Relaxed structures: Cmc21 Si2N2O(110) on P-3m1 TiS2(0001)

4 cells of Si2N2O(110) on 10 of TiS2(0001), with [1-1-2] along [11-20]; the film is strained by +4.7% and −4.9% in the plane and −0.4% along its normal. The learned potential PET-MAD placed the film on the substrate, for up to three pairs of terminations. DFT then relaxed up to 6 Å on each side of the interface, with the rest of the substrate held and the rest of the film rigid, and the same atoms of each slab alone.

The strained slab of Cmc21 Si2N2O(110) alone (64 N, 32 O and 64 Si atoms), relaxed in r2SCAN+rVV10:
160
Lattice="-6.8243 0 0 -1.7061 -14.7752 0 0 0 30.24" pbc="T T F"
N -7.222 -13.812 6.575
N -3.384 -10.119 6.575
N -6.369 -6.425 6.575
N -2.531 -2.731 6.575
Si -5.982 -14.724 7.008
Si -2.143 -11.03 7.008
Si -5.129 -7.336 7.008
Si -1.29 -3.642 7.008
O -4.529 -14.085 7.181
O -7.515 -10.391 7.181
O -3.676 -6.698 7.181
O -6.662 -3.004 7.181
N -2.469 -12.503 7.732
N -5.455 -8.809 7.733
N -1.616 -5.115 7.732
N -4.601 -1.421 7.732
Si -8.062 -13.664 8.004
Si -4.224 -9.97 8.004
Si -7.209 -6.276 8.004
Si -3.371 -2.582 8.004
Si -4.03 -12.937 8.276
Si -7.015 -9.244 8.276
Si -3.177 -5.55 8.276
Si -6.162 -1.856 8.276
N -4.914 -11.503 8.565
N -1.075 -7.809 8.565
N -4.061 -4.115 8.565
N -0.222 -0.421 8.565
O -7.154 -12.971 9.208
O -3.315 -9.277 9.208
O -6.301 -5.583 9.209
O -2.462 -1.89 9.208
N -3.976 -13.838 9.75
Si -6.232 -11.707 9.678
N -6.962 -10.144 9.75
Si -2.393 -8.013 9.678
N -3.123 -6.45 9.75
Si -5.379 -4.319 9.678
N -6.109 -2.757 9.75
Si -1.54 -0.625 9.678
N -5.645 -12.129 11.233
N -1.806 -8.435 11.233
N -4.792 -4.742 11.233
N -0.953 -1.048 11.233
Si -4.299 -13.165 11.304
Si -7.285 -9.471 11.304
Si -3.446 -5.777 11.304
Si -6.432 -2.083 11.304
O -3.043 -12.283 11.837
O -6.029 -8.589 11.837
O -2.19 -4.895 11.837
O -5.176 -1.201 11.837
N -4.695 -14.455 12.379
N -7.681 -10.761 12.379
N -3.842 -7.067 12.379
N -6.828 -3.373 12.379
Si -6.47 -11.917 12.72
Si -2.632 -8.224 12.72
Si -5.617 -4.53 12.72
Si -1.779 -0.836 12.72
Si -2.406 -11.234 12.914
Si -5.392 -7.54 12.914
Si -1.553 -3.846 12.914
Si -4.539 -0.152 12.914
N -7.097 -13.469 13.224
N -3.258 -9.776 13.224
N -6.244 -6.082 13.224
N -2.405 -2.388 13.224
O -5.457 -11.269 13.821
O -1.618 -7.576 13.821
O -4.604 -3.882 13.821
O -0.765 -0.188 13.821
Si -8.397 -13.696 14.332
Si -4.559 -10.002 14.332
Si -7.544 -6.309 14.332
Si -3.706 -2.615 14.332
N -2.309 -12.147 14.394
N -5.295 -8.453 14.394
N -1.456 -4.759 14.394
N -4.441 -1.066 14.394
N -7.787 -14.155 15.876
N -3.949 -10.461 15.876
N -6.934 -6.767 15.876
N -3.095 -3.073 15.876
Si -2.602 -11.498 15.952
Si -5.588 -7.804 15.952
Si -1.749 -4.111 15.952
Si -4.734 -0.417 15.952
O -5.168 -14.327 16.487
O -1.329 -10.633 16.487
O -4.315 -6.94 16.487
O -0.476 -3.246 16.487
N -2.981 -12.806 17.029
N -5.967 -9.112 17.029
N -2.128 -5.418 17.029
N -5.114 -1.724 17.029
Si -1.77 -13.962 17.369
Si -4.756 -10.268 17.369
Si -0.918 -6.574 17.369
Si -3.903 -2.881 17.369
Si -4.531 -13.278 17.563
Si -7.517 -9.584 17.563
Si -3.678 -5.89 17.563
Si -6.664 -2.197 17.563
N -5.383 -11.82 17.873
N -1.544 -8.126 17.873
N -4.53 -4.432 17.873
N -0.691 -0.739 17.873
O -7.581 -13.314 18.471
O -3.742 -9.62 18.471
O -6.728 -5.926 18.471
O -2.889 -2.232 18.471
N -4.466 -14.179 19.042
Si -6.704 -12.026 18.971
N -7.451 -10.485 19.042
Si -2.866 -8.332 18.971
N -3.613 -6.791 19.042
Si -5.851 -4.638 18.971
N -6.598 -3.098 19.042
Si -2.013 -0.944 18.971
N -6.116 -12.449 20.528
N -2.277 -8.756 20.528
N -5.263 -5.062 20.528
N -1.424 -1.368 20.528
Si -4.769 -13.493 20.59
Si -7.754 -9.799 20.59
Si -3.916 -6.105 20.59
Si -6.901 -2.412 20.59
O -3.491 -12.588 21.05
O -6.477 -8.894 21.05
O -2.638 -5.2 21.05
O -5.624 -1.506 21.05
N -1.333 -11.08 21.689
N -4.319 -7.386 21.689
N -0.48 -3.693 21.689
N -3.466 0.001 21.689
Si -6.964 -12.258 21.997
Si -3.125 -8.565 21.997
Si -6.111 -4.871 21.997
Si -2.272 -1.177 21.997
Si -2.902 -11.581 22.249
Si -5.888 -7.887 22.249
Si -2.049 -4.193 22.249
Si -5.035 -0.5 22.249
N -7.61 -13.801 22.462
N -3.771 -10.107 22.462
N -6.757 -6.413 22.462
N -2.918 -2.719 22.462
O -5.921 -11.651 23.135
O -2.082 -7.957 23.135
O -5.068 -4.263 23.135
O -1.229 -0.57 23.135
Si -2.282 -13.879 23.221
Si -5.268 -10.185 23.221
Si -1.429 -6.491 23.221
Si -4.415 -2.797 23.221
N -2.934 -12.48 23.666
N -5.919 -8.786 23.666
N -2.081 -5.092 23.666
N -5.066 -1.398 23.666
